Relaxed structures: amorphous W55B37Si8

A learned potential made each cell by melting and quenching, and DFT then relaxed it at 0 K.

A cell of the glass, with its volume free (B36Si8W54), relaxed in r2SCAN:
98
Lattice="10.6044 0 0 0 10.6044 0 0 0 10.6044" pbc="T T T"
B 7.388 5.707 0.061
W 2.339 1.346 0.249
W 9.101 7.176 0.276
Si 2.715 6.684 0.422
W 6.873 3.611 0.489
W 5.512 9.018 0.452
W 5.297 1.276 0.631
W 5.125 5.815 0.638
W 0.447 5.484 0.819
B 6.913 7.353 0.772
B 0.867 10.18 0.774
B 8.902 4.623 0.939
W 9.284 9.832 1.073
B 3.844 10.247 1.205
W 8.676 1.875 1.328
B 1.723 3.545 1.407
B 7.097 0.128 1.595
W 4.015 3.482 1.623
W 0.822 7.972 1.839
B 2.236 10.011 1.856
B 5.915 7.541 2.206
W 7.511 5.873 2.326
W 3.639 8.017 2.287
W 0.524 0.964 2.535
B 5.868 4.328 2.512
W 10.385 3.826 2.684
Si 8.889 7.937 2.743
W 3.461 1.092 2.838
W 6.258 2.095 2.923
W 2.33 5.442 2.997
W 5.55 10.004 3.091
B 10.382 9.512 3.154
B 0.191 6.124 3.295
Si 1.981 2.935 3.426
W 8.321 10.53 3.53
Si 8.486 2.657 3.714
W 4.931 6.067 3.69
W 1.949 9.422 4.117
B 2.834 7.253 4.293
B 4.93 1.222 4.492
W 4.263 3.438 4.594
W 6.815 4.346 4.607
B 0.035 10.572 4.556
W 9.262 5.101 4.751
B 1.182 6.187 4.83
W 7.327 7.443 4.754
W 10.285 7.923 4.809
B 3.897 10.483 4.757
W 4.639 8.386 5.045
B 6.67 9.666 5.019
W 2.103 1.242 5.31
W 10.032 1.95 5.418
W 6.971 1.417 5.561
W 1.41 3.813 5.763
W 3.218 5.764 5.934
Si 8.643 9.769 5.958
B 8.912 6.875 6.218
B 5.82 3.401 6.374
W 1.92 7.895 6.484
W 4.497 1.395 6.637
W 5.778 5.78 6.615
Si 8.204 3.72 6.738
W 0.461 10.169 6.798
W 0.027 5.694 6.98
B 7.46 7.338 7.035
B 2.67 0.193 7.242
B 10.291 7.939 7.191
W 6.454 9.421 7.189
Si 3.92 9.056 7.272
W 8.661 1.084 7.586
W 4.046 3.892 7.699
Si 10.368 3.024 7.843
B 6.326 0.855 7.852
B 1.971 4.768 7.886
B 8.869 6.808 8.002
W 2.06 2.136 8.217
W 6.532 2.907 8.485
W 3.647 6.657 8.562
B 0.892 9.171 8.706
W 9.079 9.021 8.75
B 1.933 10.587 8.808
B 5.428 5.236 8.935
W 4.355 0.235 9.04
W 6.609 7.117 9.041
B 4.776 8.568 9.024
B 0.574 4.747 9.08
W 8.929 4.776 9.181
W 0.775 7.025 9.174
W 10.405 0.663 9.62
B 8.573 2.339 9.647
B 3.895 2.505 9.637
W 7.34 0.327 9.842
B 4.912 3.883 9.963
W 2.566 4.404 10.06
W 2.572 9.067 10.332
B 0.203 8.854 10.356
W 0.086 3.026 10.526
B 7.621 8.746 10.451

A cell of the glass, with its volume free (B38Si8W56), relaxed in r2SCAN:
102
Lattice="10.7321 0 0 0 10.7321 0 0 0 10.7321" pbc="T T T"
W 3.265 7.78 0.052
B 9.456 6.793 0.266
W 8.253 9.899 0.306
Si 1.966 9.984 0.293
W 1.738 4.445 0.844
B 10.252 5.388 0.8
B 5.321 7.375 0.805
W 4.743 5.188 1.036
B 6.654 3.421 1.093
W 4.404 2.537 1.164
W 10.696 8.707 1.192
W 7.999 5.256 1.433
W 8.861 2.036 1.478
B 0.409 2.677 1.464
Si 1.592 6.781 1.587
B 4.678 8.613 1.774
B 6.64 1.783 1.87
W 5.169 0.041 2.126
W 0.771 0.604 2.051
B 3.006 0.782 2.088
B 9.447 10.722 2.128
W 7.004 7.867 2.22
B 3.15 4.695 2.481
W 2.566 9.065 2.523
B 8.773 9.233 2.52
B 6.068 5.318 2.803
W 10.099 4.419 2.887
W 1.978 2.783 3.096
B 9.707 7.886 3.078
B 5.558 2.057 3.15
W 4.271 6.697 3.165
B 0.706 7.641 3.216
B 3.912 1.754 3.334
B 8.721 6.505 3.254
W 7.238 3.33 3.449
W 7.564 0.287 3.467
W 1.651 5.586 3.77
W 4.511 3.914 3.903
W 10.588 9.817 4.025
W 9.684 1.995 4.125
W 5.301 8.94 4.076
W 2.743 0.152 4.382
B 0.945 1.268 4.398
W 6.991 6.03 4.594
W 8.164 8.503 4.756
W 10.117 6.6 4.993
W 5.209 1.114 5.112
B 3.222 6.296 5.126
W 1.978 8.19 5.078
Si 0.701 3.605 5.197
Si 8.85 4.262 5.225
B 9.042 10.686 5.494
Si 6.752 10.067 5.923
W 7.678 1.836 6.023
W 2.787 2.488 6.043
B 6.194 7.911 5.96
Si 5.26 3.348 6.295
W 5.021 5.901 6.323
W 4.196 9.337 6.368
W 0.273 1.109 6.532
W 1.764 5.545 6.605
W 10.414 8.877 6.621
B 3.265 7.206 6.766
Si 1.885 10.124 6.879
B 3.845 0.747 7.023
B 9.363 5.359 6.95
B 3.511 4.185 7.216
W 7.238 4.511 7.21
W 7.847 7.235 7.332
W 9.628 3.118 7.518
B 10.48 6.706 7.526
W 8.607 10.343 7.745
W 5.883 0.218 8.073
B 2.029 1.289 8.131
B 6.322 2.557 8.14
B 10.716 4.965 8.081
W 1.865 8.007 8.225
B 7.825 1.586 8.273
W 5.154 8.007 8.276
B 6.083 6.003 8.478
W 1.711 3.594 8.576
W 4.173 2.336 8.676
B 0.351 1.813 8.836
W 3.549 5.585 8.91
B 7.253 8.978 8.922
B 7.861 3.174 8.969
W 3.343 10.237 9.004
W 0.371 10.339 9.169
W 9.585 8.169 9.267
W 8.786 5.275 9.355
W 5.987 4.214 9.735
Si 9.247 1.133 9.79
W 0.71 6.243 9.818
B 5.163 6.518 10.001
B 3.467 3.785 10.225
W 10.292 3.385 10.299
W 7.207 7.187 10.304
W 6.653 1.571 10.358
B 4.529 0.723 10.458
W 5.6 9.464 10.539
W 2.154 1.77 10.555
B 7.974 3.542 10.662

A cell of the glass, with its volume free (B36Si8W54), relaxed in r2SCAN:
98
Lattice="10.6245 0 0 0 10.6245 0 0 0 10.6245" pbc="T T T"
B 2.474 9.234 0.133
W 2.846 4.099 0.31
W 0.401 7.904 0.309
B 4.919 3.946 0.448
W 9.171 5.899 0.445
W 2.765 6.798 0.424
W 7.058 4.027 0.542
B 0.87 5.69 0.532
B 6.65 6.219 0.52
Si 9.272 10.064 0.608
W 8.938 1.97 0.697
W 7.608 8.207 0.683
W 4.024 0.118 0.9
W 0.305 3.58 0.885
W 6.717 0.582 0.971
B 5.765 9.259 1.546
W 1.161 10.201 1.778
W 4.917 5.654 1.923
W 4.974 2.55 2.087
B 7.18 2.347 2.323
B 1.463 7.813 2.321
B 10.54 1.845 2.426
W 2.214 2.045 2.442
W 3.76 8.396 2.414
B 7.434 9.584 2.426
B 6.099 7.939 2.605
W 9.603 8.504 2.572
W 8.895 3.792 2.675
Si 2.353 4.542 2.679
W 7.632 6.198 2.741
W 0.1 5.967 2.759
B 6.562 4.019 2.945
W 8.714 0.717 3.147
B 0.513 3.282 3.352
Si 3.03 10.55 3.542
W 5.59 10.344 3.553
W 2.687 6.463 4.079
W 4.633 4.519 4.32
B 9.349 7.037 4.299
W 1.156 8.77 4.303
Si 3.93 2.154 4.365
B 9.085 5.305 4.384
W 0.663 0.955 4.463
W 7.722 8.666 4.53
B 9.796 9.78 4.503
B 7.365 4.484 4.568
W 5.49 7.036 4.582
W 6.616 2.248 4.692
B 7.627 6.243 5.032
W 9.579 3.146 5.057
W 1.911 3.67 5.155
B 2.29 10.431 5.4
W 3.57 8.588 5.526
B 6.613 0.023 5.619
W 0.417 5.889 5.552
B 5.747 9.097 5.674
W 8.709 0.617 5.853
W 4.41 0.392 5.976
B 1.589 7.537 6.325
W 9.862 8.19 6.268
Si 2.225 1.581 6.502
B 7.22 7.111 6.459
W 6.044 5.136 6.567
W 4.268 3.22 6.81
B 0.194 3.896 6.772
W 8.776 5.192 6.779
W 3.217 5.859 6.814
Si 8.096 2.724 7.104
W 1.314 9.661 7.147
W 7.513 9.279 7.238
W 10.602 1.676 7.416
W 5.215 7.691 7.598
B 2.79 8.029 7.616
B 9.774 10.099 7.594
W 6.197 1.078 7.773
B 3.802 1.32 7.865
B 0.084 5.112 7.95
W 1.871 3.686 8.275
Si 6.511 3.494 8.684
B 5.838 9.584 8.659
B 9.595 6.082 8.779
W 3.637 10.019 8.845
B 3.335 7.055 8.9
W 8.617 0.758 8.961
W 7.315 6.241 8.978
W 9.274 8.372 9.046
B 2.642 5.503 9.118
W 9.164 3.688 9.201
B 6.984 8.392 9.165
W 4.847 5.3 9.325
B 1.998 8.439 9.272
B 0.079 2.048 9.631
B 0.257 5.072 9.645
W 0.543 10.421 9.58
W 4.483 2.212 9.702
B 5.543 0.217 9.783
W 5.106 8.071 10.374
Si 2.014 1.618 10.527

A cell of the glass, with its volume free (B38Si8W56), relaxed in r2SCAN:
102
Lattice="10.7684 0 0 0 10.7684 0 0 0 10.7684" pbc="T T T"
W 6.482 10.528 0.067
B 7.182 1.897 0.308
W 1.383 6.415 0.312
B 7.344 6.516 0.36
B 8.934 10.107 0.38
Si 2.477 8.888 0.625
W 9.421 5.939 0.715
W 2.49 2.09 0.785
Si 4.118 7.127 0.821
W 10.52 0.883 0.904
W 10.613 8.676 0.979
B 5.454 4.079 1.15
W 7.753 8.448 1.241
W 0.667 3.879 1.303
W 4.218 0.18 1.554
W 3.5 4.779 1.704
B 4.672 2.49 1.909
B 9.31 4.006 1.927
W 8.141 0.674 2.138
W 7.22 3.243 2.132
W 6.33 5.873 2.116
B 6.274 10.162 2.254
W 1.78 10.522 2.388
B 0.859 1.892 2.545
B 9.343 7.483 2.619
Si 0.274 6.176 2.747
W 2.381 7.598 2.708
W 5.219 8.207 2.846
B 10.021 1.501 3.079
B 5.09 3.739 3.151
B 7.651 7.525 3.232
W 2.922 2.464 3.352
W 8.656 5.384 3.555
W 10.655 9.088 3.666
B 5.186 10.267 3.659
W 5.751 1.571 3.764
W 10.73 3.622 3.849
Si 4.558 5.716 3.97
B 9.5 0.121 4.08
W 2.162 5.153 4.222
W 7.505 9.671 4.179
B 1.286 7.337 4.587
W 0.825 1.022 4.702
W 8.559 1.968 4.763
Si 2.049 9.548 4.75
W 6.632 4.151 4.857
B 5.276 9.059 4.856
W 6.558 7.005 5.041
W 9.181 7.564 5.084
B 1.745 3.213 5.182
W 3.592 7.753 5.304
B 5.929 10.634 5.327
B 9.076 4.035 5.365
W 4.17 3.41 5.462
W 3.821 0.364 5.63
B 8.178 5.49 5.861
B 1.732 6.33 5.973
Si 6.493 1.932 6.305
B 2.218 2.048 6.341
W 10.419 5.519 6.344
W 9.583 10.423 6.303
W 0.718 8.219 6.531
B 7.9 8.719 6.502
W 10.721 2.677 6.641
W 4.7 5.846 6.709
B 8.611 1.545 6.99
W 5.711 8.965 7.013
W 1.467 0.017 7.196
B 3.717 2.388 7.218
W 2.27 4.386 7.162
B 9.395 8.237 7.228
B 2.547 6.712 7.427
B 3.434 9.584 7.405
W 8.376 3.784 7.582
W 7.69 6.668 7.69
B 3.877 7.871 7.763
Si 5.51 3.57 8.095
W 4.722 0.724 8.167
B 10.636 9.622 8.433
B 5.834 5.703 8.507
W 2.118 2.172 8.701
W 10.027 1.146 8.754
W 7.228 1.627 8.785
B 1.553 5.999 8.811
B 6.314 10.023 8.768
W 10.268 7.071 8.914
W 0.094 4.303 9.007
W 1.802 8.305 8.961
W 8.363 9.279 8.964
B 8.859 5.247 9.279
W 3.771 6.184 9.299
W 4.168 9.364 9.623
W 6.125 7.643 9.784
B 8.337 7.241 9.93
B 3.657 0.785 10.082
Si 2.474 4.222 10.1
W 6.796 4.663 10.107
W 1.542 10.744 10.066
B 0.502 2.423 10.261
B 8.523 0.895 10.493
W 5.06 2.481 10.512
W 9.052 3.153 10.657

A cell of the glass, with its volume free (B36Si8W54), relaxed in r2SCAN:
98
Lattice="10.609 0 0 0 10.609 0 0 0 10.609" pbc="T T T"
W 5.92 8.408 0.001
W 1.812 7.391 0.13
W 4.657 0.425 0.163
W 4.304 6.306 0.384
W 7.811 10.267 0.424
Si 1.662 4.918 0.546
W 9.82 6.19 0.581
B 8.558 1.917 0.661
B 5.451 2.51 0.871
W 7.537 3.978 0.924
B 3.648 2.475 1.042
W 10.304 3.35 0.989
W 10.438 9.144 0.998
B 6.282 6.156 1.345
W 1.808 1.015 1.478
W 3.619 9.063 1.661
B 8.933 7.803 1.826
B 6.025 9.763 1.923
W 4.853 4.263 2.059
W 6.917 1.409 2.248
B 1.557 8.193 2.204
W 9.63 0.781 2.384
W 2.745 6.268 2.459
W 2.258 3.465 2.702
W 7.993 6.102 2.801
W 4.181 1.238 2.898
B 0.265 2.473 2.934
Si 10.458 5.026 2.936
W 5.458 7.483 2.917
B 1.024 9.749 2.902
B 6.824 4.138 3.083
W 7.965 9.151 3.229
B 2.712 10.282 3.374
W 8.697 3.191 3.559
W 10.561 7.565 3.55
B 4.43 9.587 3.652
B 3.857 4.538 4.09
B 10.104 9.849 4.065
W 1.221 1.023 4.254
B 3.994 6.312 4.296
Si 6.219 0.154 4.36
W 2.727 8.249 4.414
B 7.462 7.363 4.534
W 5.804 2.73 4.604
W 1.726 5.381 4.64
W 6.005 5.438 4.78
Si 0.154 3.383 4.913
W 8.567 0.761 5.062
B 0.68 8.942 5.205
W 9.163 5.694 5.283
W 2.81 2.876 5.395
W 3.937 0.218 5.498
W 5.868 8.587 5.619
B 10.548 10.443 5.69
W 9.158 8.592 5.844
W 8.368 3.228 6.288
B 7.611 7.059 6.307
B 3.697 8.828 6.29
B 4.715 2.175 6.444
W 3.865 6.729 6.49
W 0.955 7.002 6.494
B 6.255 3.125 6.729
B 2.313 4.944 6.682
W 0.307 1.717 6.839
W 1.729 9.862 6.957
B 8.238 10.203 7.043
W 6.328 0.748 7.099
W 4.396 4.209 7.184
W 0.177 4.488 7.287
B 8.676 1.195 7.408
W 6.827 5.356 7.406
B 2.156 3.376 7.523
W 3.265 1.404 8.013
W 7.174 8.577 8.034
B 5.327 2.442 8.117
W 9.346 6.809 8.092
W 4.512 9.405 8.188
B 8.741 4.605 8.302
B 0.614 8.292 8.267
Si 2.599 7.818 8.398
B 1.02 0.791 8.554
W 9.811 9.94 8.621
Si 5.061 6.63 8.654
W 2.623 5.348 8.846
W 9.191 2.557 9.069
B 7.386 3.955 9.196
B 6.269 10.337 9.271
W 1.345 2.872 9.498
B 10.233 4.633 9.539
W 5.212 4.028 9.707
B 10.511 7.905 9.743
W 6.767 1.818 9.764
W 7.2 6.098 9.944
W 2.048 10.039 9.859
B 3.729 8.535 10.138
B 2.998 1.656 10.215
Si 8.543 8.144 10.181
Si 10.405 0.885 10.535

A cell of the glass, with its volume free (B38Si8W56), relaxed in r2SCAN:
102
Lattice="10.7564 0 0 0 10.7564 0 0 0 10.7564" pbc="T T T"
W 8.597 3.286 0.234
B 5.891 0.604 0.631
B 3.222 2.618 0.642
B 0.129 2.766 0.629
B 2.352 7.011 0.624
W 5.568 2.864 0.782
W 8.803 7.623 0.834
Si 10.008 5.321 0.853
B 7.441 1.406 0.965
W 1.683 4.396 1.193
W 4.204 5.64 1.247
W 9.689 1.007 1.305
W 7.239 5.339 1.724
W 0.674 8.022 1.683
Si 6.413 8.207 1.722
B 9.789 9.563 1.67
W 3.948 0.757 1.823
B 5.606 10.098 1.833
W 3.782 8.472 1.977
Si 1.806 10.224 1.956
B 3.672 3.198 2.261
B 2.282 6.531 2.296
W 1.516 1.966 2.371
W 7.803 10.189 2.404
W 7.451 2.598 2.839
W 10.058 3.562 2.834
B 9.291 8.462 2.914
B 5.213 2.253 3.058
W 10.004 6.205 3.2
B 3.714 6.573 3.312
W 5.198 4.466 3.46
W 10.753 10.204 3.565
W 2.313 4.812 3.778
W 5.842 7.126 3.802
W 5.708 0.268 3.975
B 1.152 3.106 4.211
W 1.709 7.675 4.204
Si 8.7 0.936 4.312
W 7.865 5.103 4.278
B 3.962 8.352 4.273
B 10.265 8.214 4.359
W 2.806 10.373 4.402
W 3.388 2.31 4.481
B 8.568 3.022 4.848
W 8.197 9.211 4.932
W 0.384 1.445 5.146
W 6.252 2.646 5.394
B 1.255 5.804 5.498
W 3.909 6.326 5.545
B 4.345 4.111 5.575
W 10.409 4.115 5.55
B 5.943 5.143 5.564
B 4.437 0.827 5.8
W 9.879 6.68 5.849
B 2.975 8.552 5.882
W 7.02 7.169 6.097
W 5.153 9.299 6.063
W 0.519 9.455 6.233
Si 7.086 0.179 6.422
W 8.801 1.941 6.824
W 2.243 4.15 6.817
B 8.862 8.295 6.832
W 7.92 4.567 6.861
W 2.24 1.088 6.968
B 10.741 0.815 7.223
W 1.653 7.174 7.174
B 0.331 2.644 7.286
W 4.415 2.646 7.301
B 3.912 7.624 7.299
B 4.347 0.378 7.421
B 3.395 5.835 7.716
B 6.745 2.694 7.816
W 5.527 5.724 7.805
B 10.292 7.808 7.785
W 9.249 10.071 7.927
W 2.969 9.508 8.014
Si 5.829 8.224 8.24
B 5.529 10.3 8.277
B 0.807 10.627 8.549
B 1.976 5.559 8.65
W 8.297 7.019 8.6
B 0.753 8.851 8.557
B 2.461 2.558 8.658
B 8.322 3.012 8.665
Si 9.513 4.892 8.745
B 5.611 2.6 9.186
W 10.067 1.609 9.265
W 0.83 3.875 9.455
W 3.792 4.137 9.509
W 6.786 4.402 9.521
W 3.667 7.157 9.524
W 7.275 0.96 9.557
W 4.154 1.069 9.589
W 0.534 6.926 9.844
Si 7.667 9.172 9.852
B 2.336 5.593 10.336
W 10.181 9.684 10.312
W 6.205 6.898 10.387
W 2.179 9.306 10.42
W 5.124 9.501 10.386
W 1.609 1.149 10.51
B 8.301 5.717 10.469
